Relaxed point defects in V6Fe7 (R-3m)

Each is one defect in a periodic cell, named by the atoms that it adds and removes. Nearby atoms may have rearranged, and its site needn't be the most stable one. Unless it was free, the lattice is the bulk crystal's, which may come from another functional.

Re in place of one V atom (Fe28ReV23, net moment 31.1 μB), relaxed in r2SCAN:
52
Lattice="9.3882 0 0 -4.6941 8.1304 0 4.6941 -2.7101 8.396" pbc="T T T"
Fe 0.005 0.003 0.001
Fe 4.699 -0.001 0.001
Fe -2.339 4.07 0.001
Fe 2.349 4.07 0.001
V 4.697 2.712 0.42
V 0.005 2.707 0.461
V -2.347 6.782 0.461
V 2.358 6.782 0.463
Fe 1.181 0.682 1.947
Fe 3.515 0.676 1.939
Fe 5.883 0.676 1.938
Fe 8.218 0.681 1.948
Fe 2.344 2.706 1.939
Fe 7.054 2.705 1.937
Fe 3.527 4.757 1.938
Fe 5.87 4.756 1.937
Fe 4.699 6.776 1.948
Fe -1.165 4.747 1.958
Fe 1.175 4.747 1.959
Fe 0.005 6.774 1.958
V 0.004 2.71 3.084
Re 4.699 2.713 3.073
V -2.345 6.778 3.084
V 2.355 6.78 3.085
V 4.699 0.002 4.218
V 9.392 0.002 4.218
V 2.355 1.36 4.18
V 7.041 1.36 4.18
V 2.351 4.068 4.219
V 7.045 4.067 4.218
V 0.005 5.423 4.186
V 4.699 5.418 4.18
V 7.046 -1.353 5.309
V 11.741 -1.354 5.309
V 9.392 2.714 5.309
V 4.7 2.714 5.373
Fe 9.393 -1.349 6.444
Fe 8.223 0.678 6.444
Fe 10.564 0.679 6.444
Fe 4.699 -1.348 6.451
Fe 3.53 0.679 6.453
Fe 5.868 0.678 6.454
Fe 2.353 2.717 6.453
Fe 7.045 2.718 6.454
Fe 1.182 4.743 6.451
Fe 3.522 4.743 6.454
Fe 5.876 4.743 6.454
Fe 8.215 4.743 6.451
V 7.042 -1.355 7.93
V 11.743 -1.353 7.931
V 9.394 2.716 7.931
V 4.699 2.713 8.017

Re in place of one Fe atom (Fe27ReV24, net moment 30.3 μB), relaxed in r2SCAN:
52
Lattice="9.3882 0 0 -4.6941 8.1304 0 4.6941 -2.7101 8.396" pbc="T T T"
Re 0 0 0
Fe 4.694 0 0
Fe -2.347 4.065 0
Fe 2.347 4.065 0
V 0 2.722 0.434
V -2.337 6.769 0.434
V 2.337 6.769 0.434
V 4.694 2.71 0.465
Fe -1.169 4.745 1.941
Fe 1.169 4.745 1.941
Fe 0 6.77 1.941
Fe 1.191 0.688 2.003
Fe 3.517 0.68 1.951
Fe 5.871 0.68 1.951
Fe 8.197 0.688 2.003
Fe 2.348 2.706 1.951
Fe 7.04 2.706 1.951
Fe 3.525 4.744 1.951
Fe 5.863 4.744 1.951
Fe 4.694 6.755 2.003
V 0 2.705 3.075
V 4.694 2.71 3.084
V -2.352 6.778 3.075
V 2.352 6.778 3.075
V 4.694 0.007 4.199
V 9.388 0 4.238
V 2.353 1.359 4.197
V 7.035 1.359 4.197
V 2.353 4.062 4.199
V 7.035 4.062 4.199
V 0 5.42 4.158
V 4.694 5.413 4.197
V 7.036 -1.358 5.321
V 11.74 -1.358 5.321
V 4.694 2.71 5.312
V 9.388 2.716 5.321
Fe 4.694 -1.334 6.393
Fe 3.525 0.676 6.445
Fe 5.863 0.676 6.445
Fe 2.348 2.715 6.445
Fe 7.04 2.715 6.445
Fe 1.191 4.732 6.393
Fe 3.517 4.74 6.445
Fe 5.871 4.74 6.445
Fe 8.197 4.732 6.393
Fe 9.388 -1.35 6.456
Fe 8.219 0.675 6.456
Fe 10.557 0.675 6.456
V 4.694 2.71 7.931
V 7.051 -1.349 7.962
V 11.725 -1.349 7.962
V 9.388 2.698 7.962
